Relaxed structures: C2/m Ni3Sn4(001) on Pm-3m ZrIr3(100)

2 cells of Ni3Sn4(001) on 3 of ZrIr3(100), with [010] along [010]; the film is strained by −2.4% and −2.5% in the plane and +2.6% along its normal. The learned potential PET-MAD placed the film on the substrate, for up to three pairs of terminations. DFT then relaxed up to 6 Å on each side of the interface, with the rest of the substrate held and the rest of the film rigid, and the same atoms of each slab alone.

The interface (27 Ir, 18 Ni, 24 Sn and 9 Zr atoms), relaxed in r2SCAN+rVV10:
78
Lattice="3.9427 0 0 0 11.8282 0 0 0 38.4" pbc="T T F"
Zr 0.004 0 6.696
Ir 1.975 1.968 6.747
Zr 0.004 3.942 6.696
Ir 1.975 5.911 6.747
Zr 0.004 7.885 6.696
Ir 1.975 9.854 6.747
Ir 1.973 0 8.639
Ir 0.003 1.969 8.639
Ir 1.973 3.943 8.639
Ir 0.003 5.912 8.639
Ir 1.973 7.885 8.639
Ir 0.003 9.854 8.639
Ir 1.971 1.971 10.613
Ir 1.971 5.913 10.613
Ir 1.971 9.856 10.613
Zr 3.941 0.001 10.656
Zr 3.941 3.943 10.656
Zr 3.941 7.886 10.656
Ir 1.971 0.005 12.596
Ir 3.942 1.97 12.587
Ir 1.971 3.94 12.595
Ir 3.942 5.916 12.598
Ir 1.97 7.882 12.581
Ir 3.942 9.857 12.591
Zr 3.942 3.947 14.547
Zr 3.942 7.888 14.536
Zr 3.942 11.821 14.546
Ir 1.971 1.98 14.588
Ir 1.971 5.906 14.62
Ir 1.971 9.865 14.6
Ir 3.942 1.942 16.453
Ir 1.971 3.944 16.51
Ir 1.971 7.876 16.459
Ir 3.942 9.835 16.474
Ir 1.971 0.016 16.578
Ir 3.942 5.949 16.602
Ni 1.971 2.006 18.303
Ni 3.942 7.932 18.318
Sn 3.942 3.76 18.376
Sn 1.971 9.717 18.388
Sn 3.942 0.33 18.621
Sn 1.971 6.237 18.648
Ni 1.971 4.036 19.958
Ni 3.942 9.976 19.963
Sn 1.971 1.66 20.841
Sn 0 7.611 20.846
Sn 3.942 4.449 21.533
Sn 1.971 10.359 21.53
Ni 3.942 0.185 21.627
Ni 1.971 6.11 21.562
Ni 1.971 0.563 23.29
Ni 0 6.477 23.29
Sn 0 2.278 23.406
Sn 1.971 8.192 23.406
Sn 1.971 4.988 24.057
Sn 0 10.902 24.057
Ni 1.971 2.718 25.02
Ni 0 8.632 25.02
Sn 1.971 0.452 25.982
Sn 3.942 6.366 25.982
Sn 0 3.164 26.63
Sn 1.971 9.079 26.63
Ni 1.971 4.877 26.747
Ni 3.942 10.791 26.747
Ni 3.942 5.219 28.416
Ni 1.97 11.133 28.416
Sn 3.941 0.982 28.578
Sn 1.97 6.896 28.578
Sn 1.969 3.697 29.131
Sn 3.941 9.611 29.131
Ni 1.969 1.375 30.139
Ni 3.94 7.289 30.139
Sn 3.939 5.048 31.244
Sn 1.968 10.963 31.244
Ni 1.967 3.47 31.607
Ni 3.938 9.384 31.607
Sn 3.94 1.85 31.756
Sn 1.969 7.764 31.756

The strained slab of C2/m Ni3Sn4(001) alone (18 Ni and 24 Sn atoms), relaxed in r2SCAN+rVV10:
42
Lattice="3.9427 0 0 0 11.8282 0 0 0 26.88" pbc="T T F"
Sn 0.002 3.638 6.692
Sn 1.973 9.552 6.692
Ni 1.973 1.987 6.855
Ni 0.002 7.901 6.855
Sn 0.002 0.394 7.242
Sn 1.973 6.308 7.242
Ni 1.973 4.042 8.319
Ni 0.002 9.956 8.319
Sn 1.974 1.734 9.324
Sn 0.002 7.648 9.324
Sn 0.002 4.449 9.865
Sn 1.974 10.363 9.865
Ni 0.002 0.21 10.015
Ni 1.974 6.124 10.015
Ni 1.974 0.562 11.709
Ni 0.003 6.476 11.709
Sn 0.003 2.277 11.825
Sn 1.974 8.191 11.825
Sn 1.974 4.987 12.476
Sn 0.003 10.901 12.476
Ni 1.974 2.717 13.438
Ni 0.003 8.631 13.438
Sn 1.974 0.45 14.4
Sn 0.002 6.364 14.4
Sn 0.003 3.163 15.048
Sn 1.974 9.077 15.048
Ni 1.973 4.876 15.166
Ni 0.002 10.79 15.166
Ni 0.002 5.217 16.834
Ni 1.973 11.131 16.834
Sn 0.001 0.98 16.997
Sn 1.972 6.894 16.997
Sn 1.972 3.695 17.55
Sn 0.001 9.609 17.55
Ni 1.971 1.373 18.558
Ni 0 7.287 18.558
Sn 3.942 5.047 19.662
Sn 1.971 10.961 19.662
Ni 1.97 3.468 20.026
Ni 3.941 9.382 20.026
Sn 0 1.849 20.175
Sn 1.971 7.763 20.175

The interface (27 Ir, 18 Ni, 24 Sn and 9 Zr atoms), relaxed in r2SCAN+rVV10:
78
Lattice="3.9427 0 0 0 11.8282 0 0 0 38.4" pbc="T T F"
Ir 0.003 1.973 6.615
Ir 1.976 3.937 6.615
Ir 0.003 5.916 6.615
Ir 1.976 7.88 6.615
Ir 0.003 9.859 6.615
Ir 1.976 11.823 6.615
Zr 0.003 0.002 8.498
Ir 1.973 1.97 8.458
Zr 0.003 3.945 8.498
Ir 1.973 5.913 8.458
Zr 0.003 7.887 8.498
Ir 1.973 9.856 8.458
Ir 0.002 1.971 10.458
Ir 1.973 3.941 10.458
Ir 0.002 5.914 10.458
Ir 1.973 7.884 10.458
Ir 0.002 9.856 10.458
Ir 1.973 11.826 10.458
Zr 0.002 0.002 12.411
Ir 1.973 1.97 12.395
Zr 0.002 3.938 12.406
Ir 1.973 5.916 12.415
Zr 0.002 7.891 12.408
Ir 1.973 9.86 12.417
Ir 1.973 0.004 14.419
Ir 0.002 1.971 14.414
Ir 1.973 3.939 14.412
Ir 0.002 5.902 14.404
Ir 1.973 7.887 14.399
Ir 0.002 9.878 14.419
Zr 0.002 7.851 16.204
Zr 0.002 0.051 16.302
Zr 0.002 3.947 16.266
Ir 1.973 1.972 16.354
Ir 1.973 9.858 16.409
Ir 1.973 5.905 16.453
Ni 0.002 1.973 18.327
Ni 1.973 7.924 18.322
Sn 1.973 3.698 18.474
Sn 0.002 9.645 18.462
Sn 0.001 6.217 18.669
Sn 1.973 0.385 18.76
Ni 0.002 4.08 20.012
Ni 1.973 9.954 20.02
Sn 0.002 1.71 20.883
Sn 1.973 7.577 20.875
Ni 1.973 0.202 21.64
Sn 1.973 4.446 21.584
Sn 0.001 10.367 21.582
Ni 0.001 6.112 21.663
Ni 0.001 0.558 23.338
Ni 1.973 6.472 23.338
Sn 1.973 2.273 23.453
Sn 0.002 8.187 23.453
Sn 0.001 4.983 24.104
Sn 1.973 10.897 24.104
Ni 0.002 2.713 25.067
Ni 1.973 8.627 25.067
Sn 0.001 0.446 26.029
Sn 1.972 6.36 26.029
Sn 1.973 3.159 26.677
Sn 0.002 9.073 26.677
Ni 0.001 4.872 26.794
Ni 1.972 10.786 26.794
Ni 1.972 5.213 28.463
Ni 0.001 11.128 28.463
Sn 1.971 0.976 28.625
Sn 0 6.89 28.625
Sn 3.942 3.692 29.179
Sn 1.971 9.606 29.179
Ni 3.942 1.37 30.187
Ni 1.97 7.284 30.187
Sn 1.969 5.043 31.291
Sn 3.941 10.957 31.291
Ni 3.94 3.465 31.654
Ni 1.969 9.379 31.654
Sn 1.97 1.845 31.803
Sn 3.941 7.759 31.803
